Relaxed structures: Mo3Pt on amorphous HfO2

The learned potential PET-MAD made the oxide and the electrode by melting and quenching. DFT then relaxed the atoms toward forces of 0.1 eV/Å.

A periodic stack of oxide and electrode (Hf42Mo59O84Pt19), relaxed in r2SCAN:
204
Lattice="10.5 0 0 0 10.5 0 0 0 26.4314" pbc="T T T"
O 8.561 3.016 0.123
O 10.26 10.136 0.133
Hf 5.153 0.39 0.287
Hf 3.81 5.952 0.261
O 7.078 9.995 0.795
Hf 6.798 6.97 1.015
O 0.984 2.408 1.073
O 0.162 7.932 1.299
O 0.307 4.857 1.568
O 3.133 4.507 1.654
O 5.384 5.846 1.7
O 4.529 9.593 1.69
O 9.015 0.998 1.917
O 3.038 7.163 1.853
O 1.792 10.32 1.876
O 5.681 1.395 2.053
O 8.539 6.668 2.247
Hf 10.329 9.799 2.234
Hf 1.644 3.546 2.615
Hf 0.131 6.442 2.751
O 6.474 7.974 2.76
Hf 6.561 9.953 2.849
Hf 3.113 8.966 3.011
Hf 3.882 5.729 3.27
O 8.654 9.178 3.274
Hf 4.598 1.989 3.618
Hf 8.788 2.165 3.604
O 4.99 3.937 3.551
O 1.088 8.139 3.654
O 2.587 2.101 3.801
O 0.017 3.26 3.841
O 1.857 5.329 3.77
O 10.343 0.477 4.031
O 7.574 3.613 3.978
O 4.862 10.438 4.13
Hf 7.98 7.299 4.154
O 4.134 7.621 4.17
O 7.439 0.773 4.252
O 9.514 5.799 4.362
O 2.235 9.977 4.932
O 6.511 6.252 5.092
O 6.943 8.972 5.21
Hf 6.126 4.207 5.305
O 4.168 5.275 5.349
Hf 8.897 10.034 5.298
Hf 1.234 1.25 5.421
O 9.554 8.134 5.447
O 5.402 2.186 5.479
Hf 9.971 4.247 5.633
O 9.398 2.113 5.726
Hf 1.117 8.462 5.773
Hf 5.847 0.167 6.001
Hf 4.894 7.288 6.089
O 1.421 3.274 6.177
O 2.708 7.221 6.316
O 7.991 4.173 6.404
O 0.568 5.716 6.546
O 0.146 10.25 6.474
Hf 2.558 5.121 6.58
O 7.774 0.346 6.789
O 4.76 9.177 6.789
Mo 8.167 2.319 7.512
Mo 7.924 5.272 8.091
Pt 2.571 0.587 8.198
Pt 5.12 5.386 8.21
Mo 1.593 2.891 8.297
Pt 1.826 7.893 8.498
Mo 0.243 5.477 8.558
Pt 9.53 7.772 8.582
Mo 7.726 9.854 8.588
Mo 0.004 10.315 8.685
Mo 3.968 3.114 8.794
Mo 4.436 9.411 8.881
Pt 5.945 1.358 8.974
Pt 6.777 7.41 9.085
Mo 9.626 3.178 9.184
Mo 2.525 5.261 9.543
Mo 6.965 3.878 9.781
Mo 4.199 7.231 9.916
Mo 8.386 0.955 10.213
Mo 1.936 9.525 10.504
Mo 8.889 5.803 10.733
Mo 3.787 0.719 10.783
Mo 0.588 1.442 10.798
Mo 8.64 8.605 10.825
Mo 0.667 7.182 10.915
Mo 6.149 9.637 10.858
Pt 2.649 3.086 11.093
Pt 4.889 4.766 11.083
Mo 6.026 2.103 11.585
Mo 0.248 4.176 11.554
Mo 8.458 2.985 11.821
Mo 6.443 7.096 11.774
Mo 3.919 8.665 12.032
Mo 2.486 5.621 12.191
Pt 10.451 9.625 12.402
Pt 7.819 0.128 12.794
Mo 6.99 4.835 12.893
Mo 2.375 0.598 12.982
Mo 10.175 1.558 13.2
Mo 4.182 3.345 13.236
Mo 8.639 7.638 13.202
Mo 5.113 0.434 13.271
Mo 10.457 5.788 13.421
Mo 1.763 8.042 13.38
Mo 4.557 6.479 13.465
Mo 1.495 3.132 14.065
Mo 6.319 8.564 14.09
Pt 9.146 3.839 14.323
Mo 6.804 2.368 14.453
Mo 3.876 9.279 14.768
Mo 2.514 5.615 14.929
Mo 3.791 1.755 15.139
Mo 7.313 6.126 15.069
Mo 9.062 9.813 15.056
Mo 1.154 10.265 15.073
Mo 5.221 4.327 15.346
Mo 10.31 7.312 15.51
Mo 9.749 1.789 15.812
Mo 6.163 0.244 15.97
Pt 4.793 6.956 16.129
Mo 0.55 4.734 16.292
Mo 2.184 8.028 16.264
Mo 7.823 3.384 16.598
Mo 1.783 2.534 16.828
Pt 7.256 8.342 16.772
Pt 3.218 0.072 17.129
Mo 5.487 2.258 17.172
Pt 3.353 4.588 17.324
Pt 8.701 5.832 17.364
Pt 8.299 0.435 17.539
Mo 9.841 8.433 17.563
Pt 0.583 0.236 17.752
Pt 6.038 5.028 17.768
Mo 10.117 2.79 18.04
Mo 4.969 8.907 17.978
Mo 0.736 6.522 18.336
Mo 3.789 6.949 18.759
Mo 2.044 8.614 18.764
O 5.386 1.974 19.259
Hf 4.273 3.59 19.705
O 8.265 0.142 19.776
O 5.681 9.317 19.832
O 10.353 2.296 20.145
O 0.254 5.544 20.067
O 7.497 7.114 20.245
Hf 10.147 0.275 20.337
Hf 6.434 0.628 20.319
Hf 1.204 3.788 20.541
O 2.913 4.952 20.495
O 4.715 7.006 20.502
O 2.825 2.373 20.607
O 1.643 10.114 20.847
Hf 9.191 6.524 21.026
O 5.346 4.384 21.255
O 9.897 8.687 21.325
Hf 6.281 8.043 21.414
O 8.53 4.687 21.501
O 7.158 1.9 21.697
O 4.971 0.664 21.919
Hf 3.041 0.746 21.954
Hf 3.999 5.856 22.024
Hf 1.348 8.454 22.099
Hf 6.991 3.798 22.242
O 7.099 9.802 22.212
O 9.855 0.657 22.386
O 0.816 3.687 22.483
O 2.23 6.708 22.467
O 7.938 7.401 22.772
O 10.277 6.43 22.87
O 3.025 9.335 22.889
O 4.995 7.378 23.05
Hf 8.935 9.208 23.253
Hf 9.952 2.397 23.405
O 3.287 4.598 23.423
Hf 6.468 0.93 23.559
O 2.607 1.665 23.605
O 5.453 2.768 23.779
O 7.022 5.026 23.844
O 0.46 8.988 23.788
O 7.974 2.611 23.857
Hf 1.318 5.364 23.859
Hf 8.728 6.181 24.343
O 9.807 4.296 24.377
O 8.148 0.088 24.5
Hf 3.968 8.45 24.534
Hf 3.613 3.062 24.691
O 5.162 10.109 24.754
O 9.011 8.067 25.061
O 0.078 1.806 25.181
O 2.619 6.875 25.188
Hf 6.844 3.771 25.445
O 1.866 4.019 25.412
O 0.168 6.159 25.505
O 2.336 9.439 25.683
O 6.522 1.665 25.809
Hf 0.554 8.158 25.754
O 4.885 4.324 25.861
O 5.156 7.431 26.05
O 7.686 5.608 26.162
O 3.504 1.562 26.262
Hf 10.473 3.837 26.304
Hf 1.616 0.723 26.397
Hf 8.442 0.929 26.386

A periodic stack of oxide and electrode (Hf42Mo59O84Pt19), relaxed in r2SCAN:
204
Lattice="10.5 0 0 0 10.5 0 0 0 26.1032" pbc="T T T"
O 0.587 0.646 0.021
O 6.455 8.735 0.061
Hf 5.197 2.994 0.187
Hf 7.373 0.011 0.252
O 9.117 7.955 0.296
O 4.352 1.046 0.469
O 6.909 1.908 0.645
O 0.811 5.596 1.04
Hf 2.275 7.225 0.989
O 3.602 8.854 1.012
O 8.968 10.358 1.442
O 3.667 3.199 1.557
O 9.216 2.91 1.663
O 6.677 6.71 1.724
Hf 5.32 8.239 1.825
O 2.096 0.601 1.935
Hf 0.047 1.221 1.871
O 5.939 3.988 1.871
O 3.932 6.416 1.867
O 6.257 10.013 2.128
O 1.252 8.354 2.291
Hf 9.667 8.408 2.356
Hf 3.926 1.302 2.499
O 9.167 6.418 2.512
Hf 7.366 2.765 2.625
Hf 10.101 4.564 2.6
Hf 4.131 4.679 2.89
O 0.747 2.825 3.007
O 5.838 1.598 3.406
O 10.411 10.299 3.433
O 8.066 8.534 3.538
O 8.141 4.4 3.568
O 2.264 5.066 3.591
Hf 7.357 6.424 3.682
O 5.626 8.004 3.929
O 3.641 10.226 3.891
O 8.344 1.364 3.975
O 3.495 2.653 4.076
Hf 1.691 9.476 4.119
Hf 7.003 10.301 4.053
O 5.503 5.254 4.299
O 0.202 7.724 4.391
O 0.063 4.829 4.602
Hf 1.595 3.214 4.83
O 2.819 7.829 4.839
O 1.601 1.065 4.92
Hf 1.526 6.278 5.122
Hf 9.914 0.802 5.308
O 8.342 6.57 5.424
O 5.631 10.338 5.497
Hf 3.883 1.104 5.608
Hf 4.568 8.529 5.626
O 8.451 9.885 5.832
O 10.117 2.783 5.875
O 0.53 9.521 5.952
O 2.723 4.616 6.073
Hf 9.083 4.748 6.281
Hf 5.103 4.79 6.308
Hf 9.556 8.002 6.282
O 4.827 2.744 6.431
O 7.092 4.491 6.53
O 3.183 9.864 6.536
O 0.196 6.343 6.63
O 4.759 6.822 6.652
Mo 2.929 3.091 7.58
Mo 1.165 10.429 7.675
Mo 0.38 2.186 7.819
Mo 8.374 10.437 7.898
Mo 5.557 1.819 8.161
Mo 3.833 0.08 8.412
Mo 5.329 6.821 8.603
Pt 7.94 7.329 8.563
Pt 8.141 2.301 8.69
Mo 6.66 4.768 8.72
Pt 6.152 9.467 8.72
Pt 9.314 4.721 8.9
Pt 0.177 6.821 9.61
Mo 9.509 9.142 9.591
Mo 3.842 3.651 9.725
Pt 1.129 3.893 9.802
Pt 2.329 1.475 9.867
Pt 2.794 6.202 9.88
Mo 1.548 9.218 9.869
Mo 10.203 1.11 10.046
Mo 4.047 8.473 10.365
Mo 6.253 2.941 10.536
Mo 4.898 0.512 10.793
Pt 7.676 0.245 10.853
Mo 7.772 5.899 10.915
Pt 5.237 5.458 11.121
Mo 6.529 8.293 11.174
Mo 8.781 3.037 11.282
Mo 10.184 5.153 11.954
Mo 1.184 7.496 12.019
Mo 2.555 10.269 11.99
Pt 1.05 2.313 12.152
Mo 3.884 2.628 12.162
Mo 2.148 4.788 12.185
Pt 10.286 9.761 12.165
Mo 3.639 7.201 12.505
Mo 6.338 1.652 12.821
Mo 9.094 7.336 12.799
Mo 7.223 4.213 12.982
Mo 8.965 1.397 13.237
Mo 5.005 9.234 13.332
Pt 6.487 6.805 13.493
Pt 7.706 9.541 13.453
Mo 4.28 5.047 13.698
Mo 3.47 0.843 14.082
Mo 10.131 3.586 14.088
Mo 0.755 0.818 14.259
Mo 1.269 6.172 14.309
Pt 2.132 8.825 14.259
Pt 2.309 3.332 14.603
Pt 5.104 2.926 14.823
Mo 8.732 5.801 14.923
Mo 10.057 8.587 15.049
Mo 4.18 7.07 15.096
Mo 6.2 0.527 15.233
Pt 7.763 2.84 15.256
Mo 6.246 5.183 15.881
Mo 6.91 8.072 15.888
Mo 8.664 10.496 15.943
Mo 4.123 9.385 16.003
Pt 10.216 2.056 16.418
Mo 0.652 4.654 16.453
Mo 1.459 10.458 16.472
Mo 3.687 1.51 16.737
Mo 3.487 4.802 16.678
Mo 2.007 7.598 16.806
Mo 9.92 6.808 16.994
Mo 6.01 2.572 17.346
Mo 8.591 4.05 17.477
Mo 5.025 7.344 17.626
Mo 1.816 2.694 17.686
Mo 6.063 10.411 17.65
Mo 8.451 8.98 17.888
Mo 7.68 6.305 18.021
Mo 0.382 9.389 18.236
Mo 5.448 4.782 18.359
Mo 1.896 5.637 18.373
Mo 3.44 9.245 18.396
O 9.013 2.832 19.258
O 7.479 9.977 19.408
Hf 3.824 1.571 19.641
O 1.923 2.35 19.657
O 5.542 2.746 19.676
Hf 7.395 1.582 19.81
O 4.452 7.824 19.816
O 0.523 10.427 20.109
O 7.606 6.478 20.178
Hf 8.598 4.66 20.319
O 5.056 5.201 20.359
Hf 5.656 9.464 20.353
O 3.781 10.246 20.384
O 2.087 5.637 20.45
Hf 0.097 2.029 20.562
O 10.466 4.134 20.877
O 9.947 7.252 21.01
Hf 3.748 6.489 21.142
O 7.422 3.382 21.256
O 6.301 0.722 21.406
O 8.907 1.142 21.35
Hf 0.308 9.037 21.492
Hf 5.407 3.635 21.63
O 3.818 2.327 21.713
Hf 0.593 5.79 21.882
O 1.894 7.687 21.892
Hf 8.017 7.289 22.002
O 6.269 8.44 22.091
O 0.905 2.04 22.442
O 8.868 5.421 22.429
O 3.775 4.718 22.506
O 9.029 9.025 22.488
O 6.241 5.312 22.867
Hf 7.538 1.082 23.005
O 4.126 7.233 23.081
Hf 2.643 2.957 23.219
O 1.365 4.641 23.34
O 6.309 2.677 23.442
O 0.828 9.613 23.407
O 8.871 2.524 23.741
Hf 7.745 4.206 23.789
O 0.26 6.947 23.864
Hf 2.301 8.008 23.903
O 7.821 7.614 24.149
Hf 5.598 8.643 24.111
Hf 4.623 5.444 24.242
Hf 0.127 1.523 24.346
O 6.453 10.473 24.329
O 2.339 1.368 24.461
Hf 9.722 8.671 24.544
O 3.713 9.379 24.47
O 8.939 0.118 24.698
O 3.88 3.631 24.841
Hf 0.474 5.164 25.177
O 2.623 6.333 25.166
O 5.468 6.934 25.248
O 0.473 3.225 25.299
O 8.896 5.24 25.261
O 6.36 4.618 25.37
O 1.393 8.624 25.687
Hf 2.606 0.008 25.985
Hf 7.444 6.637 25.957

A periodic stack of oxide and electrode (Hf42Mo59O84Pt19), relaxed in r2SCAN:
204
Lattice="10.5 0 0 0 10.5 0 0 0 25.6986" pbc="T T T"
Hf 2.998 10.151 0.101
O 6.48 0.974 0.274
O 1.289 0.787 0.394
Hf 1.358 4.616 0.513
Hf 6.425 9.498 0.748
O 7.681 5.278 1.045
O 10.267 6.367 0.998
O 7.562 7.86 1.018
O 8.381 2.224 1.295
O 10.489 3.469 1.345
O 2.288 6.354 1.337
O 4.814 6.127 1.434
O 4.998 2.887 1.544
Hf 10.255 1.042 1.675
O 2.333 9.122 1.706
O 4.018 0.449 1.801
O 2.663 3.928 2.075
Hf 0.856 7.789 2.086
Hf 8.734 4.058 2.208
O 10.127 9.522 2.169
Hf 6.467 1.658 2.255
O 5.401 8.571 2.337
Hf 6.479 6.752 2.392
O 7.455 10.332 2.427
O 1.372 1.484 2.834
Hf 3.417 2.189 3.05
Hf 3.421 5.596 3.064
Hf 3.786 9.388 3.234
O 7.487 2.886 3.525
O 7.433 5.297 3.513
O 2.554 7.697 3.617
O 7.768 7.796 3.711
O 9.635 1.015 3.812
O 5.256 1.274 3.843
O 9.875 4.553 3.816
O 10.324 7.446 3.797
Hf 8.723 9.502 3.813
O 5.11 6.319 4.094
O 4.389 3.817 4.238
O 2.979 0.373 4.364
O 2.016 5.454 4.507
Hf 1.062 0.939 4.79
Hf 8.818 6.263 4.751
O 2.183 2.772 4.884
O 4.895 9.143 5.045
O 7.465 0.227 5.103
Hf 6.285 4.512 5.083
Hf 8.417 2.116 5.226
O 0.735 9.474 5.323
Hf 0.657 4.191 5.378
Hf 1.328 7.396 5.365
Hf 5.324 0.576 5.8
O 8.214 4.128 5.837
O 10.384 2.312 5.943
O 7.059 6.441 5.865
O 6.338 2.574 5.987
O 10.435 5.978 5.982
Hf 5.053 7.38 6.035
Hf 3.591 3.485 6.293
O 3.059 7.429 6.369
O 4.874 5.116 6.546
O 3.936 1.631 6.706
O 1.924 4.338 7.013
Mo 7.987 10.066 7.004
Mo 7.871 7.648 7.311
Mo 10.385 9.242 7.292
Mo 7.594 2.962 7.809
Mo 9.641 1.6 8.158
Mo 2.242 7.857 8.267
Mo 5.76 8.659 8.426
Mo 4.846 5.337 8.706
Mo 1.575 5.496 8.652
Pt 9.498 4.368 8.934
Mo 10.004 7.112 8.867
Mo 6.787 0.723 9.011
Pt 4.121 0.069 9.071
Pt 1.36 10.394 9.108
Mo 6.908 6.516 9.418
Mo 9.017 9.828 9.575
Mo 6.32 3.615 9.845
Pt 0.917 2.729 9.944
Mo 3.511 3.71 10.393
Mo 3.283 6.592 10.365
Mo 8.568 2.24 10.664
Mo 0.476 8.292 10.819
Mo 5.612 8.845 10.859
Mo 2.977 9.086 10.981
Mo 5.468 1.382 11.062
Mo 8.45 5.119 11.062
Pt 2.744 1.257 11.227
Pt 0.763 5.415 11.159
Mo 8.168 7.722 11.347
Mo 0.088 0.527 11.354
Mo 5.697 5.972 11.644
Mo 7.736 0.086 11.73
Pt 6.736 3.588 12.514
Mo 3.025 4.852 12.458
Mo 9.46 3.882 12.933
Mo 1.78 7.324 13.005
Mo 9.697 6.64 13.13
Mo 4.25 7.487 13.101
Pt 4.417 10.262 13.075
Pt 1.407 2.453 13.227
Mo 4.213 2.528 13.161
Pt 9.548 9.169 13.23
Mo 1.734 9.889 13.174
Mo 6.699 8.629 13.281
Pt 9.269 1.372 13.559
Mo 7.43 5.939 13.847
Mo 6.604 1.261 13.874
Pt 5.068 4.865 14.236
Pt 0.874 4.969 14.218
Pt 8.021 3.34 15.076
Mo 2.993 0.991 15.285
Mo 2.914 3.494 15.27
Pt 3.036 6.343 15.338
Mo 0.277 10.356 15.331
Mo 3.153 8.981 15.42
Pt 5.614 7.337 15.482
Mo 8.148 8.61 15.499
Mo 5.731 10.129 15.538
Mo 0.615 7.713 15.584
Mo 0.152 2.417 15.783
Mo 9.141 5.834 15.894
Mo 5.396 2.507 15.987
Mo 8.277 0.926 16.266
Mo 6.649 5.045 16.578
Mo 1.249 4.908 16.778
Mo 4.146 4.768 17.267
Mo 1.761 10.146 17.372
Mo 9.711 8.925 17.506
Pt 2.267 2.446 17.625
Mo 9.366 3.786 17.566
Pt 7.505 7.28 17.644
Mo 4.689 8.481 17.568
Mo 2.134 7.236 17.739
Pt 4.3 0.569 17.79
Mo 7.091 2.734 17.793
Mo 6.89 10.003 17.865
Mo 10.021 1.07 18.081
Mo 10.205 6.41 18.247
O 4.071 6.891 18.571
O 4.009 4.552 19.329
O 0.882 0.005 19.379
Hf 4.364 2.541 19.52
O 9.763 4.626 19.493
O 6.701 6.329 19.574
O 1.396 6.637 19.657
O 6.504 2.865 19.799
Hf 1.665 4.63 19.874
O 9.771 8.285 19.851
Hf 7.769 4.691 20.105
Hf 1.308 8.635 20.15
O 2.28 2.637 20.228
O 6.864 10.153 20.199
O 9.43 1.487 20.293
Hf 7.776 8.01 20.314
Hf 4.593 6.314 20.545
Hf 4.76 9.742 20.458
O 3.348 8.114 20.861
Hf 0.874 1.253 20.98
Hf 7.603 1.515 21.041
O 4.799 1.264 21.092
O 5.783 7.982 21.218
O 2.401 10.326 21.361
O 3.081 5.298 21.481
O 8.559 6.166 21.509
O 5.927 5.177 21.632
O 7.939 3.448 21.803
O 0.707 4.671 21.783
O 0.982 7.855 22.152
O 7.902 8.737 22.231
O 10.413 0.361 22.644
O 1.761 2.242 22.646
O 4.614 9.78 22.715
Hf 3.636 1.182 22.835
Hf 10.306 6.22 22.753
Hf 2.702 8.617 22.924
O 7.714 0.968 22.997
O 4.14 3.128 23.143
Hf 2.38 4.274 23.103
Hf 7.172 4.862 23.116
Hf 6.019 8.303 23.292
O 4.167 7.233 23.423
Hf 9.025 9.642 23.572
O 2.26 10.442 23.865
O 8.977 5.294 24.015
O 1.199 5.558 24.22
O 6.74 6.601 24.187
O 9.688 7.845 24.193
Hf 0.65 1.542 24.295
O 9.647 2.783 24.326
O 6.544 3.453 24.523
O 7.238 9.318 24.577
O 4.115 1.242 24.846
Hf 7.96 1.903 24.806
O 3.66 4.938 24.943
O 1.95 3.113 24.98
O 2.322 8.228 24.958
O 9.421 0.393 25.247
Hf 4.629 3.145 25.223
Hf 8.617 6.643 25.488
Hf 3.767 6.896 25.48
O 4.779 8.802 25.452

A periodic stack of oxide and electrode (Hf42Mo59O84Pt19), relaxed in r2SCAN:
204
Lattice="10.5 0 0 0 10.5 0 0 0 26.2504" pbc="T T T"
O 4.739 0.436 0.116
Hf 5.67 4.405 0.196
Hf 3.17 1.838 0.383
Hf 3.49 7.017 0.39
Hf 7.413 7.131 0.554
O 1.278 1.155 0.758
O 7.174 10.318 0.978
O 9.326 6.074 1.116
O 5.498 7.783 1.065
O 9.141 2.872 1.168
O 3.234 8.835 1.337
O 1.756 6.35 1.386
O 0.585 9.223 1.418
O 4.279 5.484 1.623
Hf 7.327 1.875 1.727
Hf 5.187 9.737 1.68
O 6.995 5.369 1.75
Hf 9.129 9.524 1.848
O 5.553 3.152 1.929
O 2.91 3.189 2.015
O 3.501 0.701 2.336
Hf 9.087 4.549 2.375
O 7.867 8.028 2.408
Hf 1.98 9.86 2.699
Hf 2.245 5.074 2.807
O 8.695 0.641 2.925
O 0.447 3.945 2.959
O 5.973 0.963 3.123
O 7.809 3.194 3.237
Hf 5.643 5.21 3.272
Hf 4.29 2.337 3.401
O 5.025 9.203 3.629
O 0.935 0.678 3.832
O 9.85 8.893 3.808
O 3.793 5.804 4.087
O 2.378 8.62 4.202
O 8.671 5.41 4.265
Hf 8.164 7.573 4.349
Hf 0.902 2.555 4.399
O 6.181 6.801 4.393
O 2.78 3.488 4.505
O 1.192 5.968 4.492
O 5.653 3.68 4.57
Hf 4.279 7.758 4.783
Hf 9.269 0.13 4.917
O 4.187 1.227 5.116
O 9.543 2.191 5.051
O 7.594 9.334 5.08
Hf 5.829 10.484 5.084
Hf 7.573 3.067 5.247
O 7.321 1.208 5.718
Hf 0.962 8.048 5.678
O 9.483 7.321 5.86
O 0.76 3.86 6.031
Hf 2.524 5.069 5.986
Hf 9.816 5.327 6.12
O 2.988 7.115 6.152
O 4.898 9.046 6.211
O 0.177 9.883 6.233
O 8.364 4.064 6.767
Mo 3.339 1.659 6.935
O 0.951 6.261 6.961
Mo 1.159 2.626 7.693
Mo 3.97 9.879 7.884
Mo 1.374 10.152 8.123
Mo 2.558 7.249 8.185
Mo 3.376 4.172 8.667
Mo 4.961 2.055 8.768
Mo 0.598 5.64 8.93
Mo 8.99 3.797 8.993
Pt 6.679 8.252 8.999
Mo 8.381 6.109 9.078
Mo 4.749 6.632 9.151
Pt 6.157 4.277 9.256
Pt 10.298 1.419 9.597
Mo 2.722 1.275 9.805
Mo 0.399 8.051 9.959
Mo 5.551 10.382 10.015
Mo 2.997 8.925 10.099
Pt 7.672 1.747 10.221
Mo 1.306 3.618 10.211
Pt 8.742 9.578 10.248
Mo 2.796 6.141 10.752
Mo 3.974 3.19 11.197
Mo 7.756 7.065 11.184
Mo 7.763 4.322 11.387
Mo 4.885 8.099 11.448
Mo 0.921 10.119 11.383
Pt 5.439 5.553 11.53
Mo 10.335 5.912 11.466
Mo 4.024 0.314 12.074
Mo 9.928 3.405 12.171
Mo 9.266 0.73 12.331
Pt 1.672 1.945 12.304
Mo 6.074 2.035 12.276
Pt 6.817 9.709 12.418
Mo 1.911 8.093 12.56
Mo 9.348 8.363 12.632
Mo 2.027 4.683 12.693
Pt 3.815 6.491 13.539
Mo 6.538 7.119 13.625
Mo 5.564 4.162 13.697
Pt 8.733 5.559 13.65
Mo 3.479 2.702 13.974
Pt 8.007 2.933 14.045
Mo 4.64 9.01 14.117
Mo 2.661 0.075 14.328
Mo 0.764 6.591 14.285
Mo 0.259 9.271 14.46
Mo 8.044 0.27 14.551
Mo 5.561 1.143 14.617
Mo 0.254 1.374 14.559
Mo 0.641 3.941 14.631
Mo 8.553 7.738 15.24
Mo 2.952 4.879 15.577
Mo 5.498 6.36 15.767
Mo 2.744 7.866 15.784
Mo 6.459 9.102 15.922
Pt 5.04 3.316 16.224
Mo 7.298 4.648 16.174
Pt 9.656 5.447 16.32
Mo 2.34 2.372 16.451
Mo 9.877 2.587 16.549
Mo 9.217 10.118 16.549
Pt 7.341 1.934 16.744
Mo 1.343 10.402 16.749
Pt 0.309 7.8 16.819
Mo 4.131 10.174 16.802
Mo 1.343 5.011 17.526
Pt 7.437 7.059 17.536
Pt 3.802 6.237 17.776
Pt 7.363 10.113 18.239
Mo 2.399 8.543 18.311
Mo 5.122 8.532 18.339
Mo 5.147 1.657 18.386
Mo 0.635 2.718 18.517
Mo 3.615 3.597 18.505
Mo 6.127 4.436 18.544
Pt 2.588 0.92 18.796
O 0.704 8.627 19.628
Hf 10.39 10.464 19.571
O 9.705 1.999 19.778
Hf 7.665 1.834 19.969
O 7.468 3.839 20.014
O 3.661 8.225 20.208
O 6.15 9.039 20.181
O 5.898 5.723 20.308
Hf 3.94 6.199 20.448
O 5.659 1.186 20.453
O 1.79 5.983 20.482
O 3.43 4.097 20.624
O 8.597 7.387 20.696
Hf 0.146 7.106 20.782
O 8.649 10.397 20.805
O 3.1 0.89 20.951
Hf 1.384 4.068 21.235
Hf 7.74 5.512 21.243
Hf 4.466 9.848 21.161
O 9.875 5.208 21.374
O 0.635 0.322 21.511
Hf 4.42 2.508 21.481
Hf 7.502 8.811 21.67
O 7.679 1.889 22.099
O 0.056 2.904 22.291
O 0.736 7.883 22.392
Hf 9.54 1.083 22.509
O 6.965 6.93 22.53
O 3.969 6.488 22.628
O 2.647 2.817 22.661
O 5.665 9.118 22.729
Hf 2.17 0.727 22.845
O 3.002 9.322 22.758
O 4.395 0.918 22.939
O 5.3 3.506 23
O 7.867 4.446 22.992
O 1.5 5.086 23.015
O 8.597 9.765 23.268
Hf 9.82 4.515 23.508
Hf 2.289 7.432 23.478
Hf 6.96 2.681 23.851
Hf 5.623 6.949 24.002
O 0.434 0.683 24.082
O 9.755 6.417 24.154
O 9.053 2.439 24.296
Hf 3.019 4.223 24.29
Hf 4.73 10.106 24.417
O 6.557 0.725 24.46
O 3.997 8.102 24.841
O 2.747 0.291 24.95
O 4.503 5.571 25.148
O 6.568 8.47 25.093
Hf 7.941 9.928 25.135
O 2.173 5.982 25.165
O 1.247 8.2 25.163
O 1.86 2.96 25.348
O 6.859 5.834 25.381
O 10.352 4.41 25.519
O 4.292 3.148 25.589
Hf 0.942 10.057 25.733
Hf 10.367 2.415 25.889
Hf 0.155 6.47 25.86
O 6.942 2.936 25.98
O 9.498 0.35 26.195
O 8.965 8.351 26.216
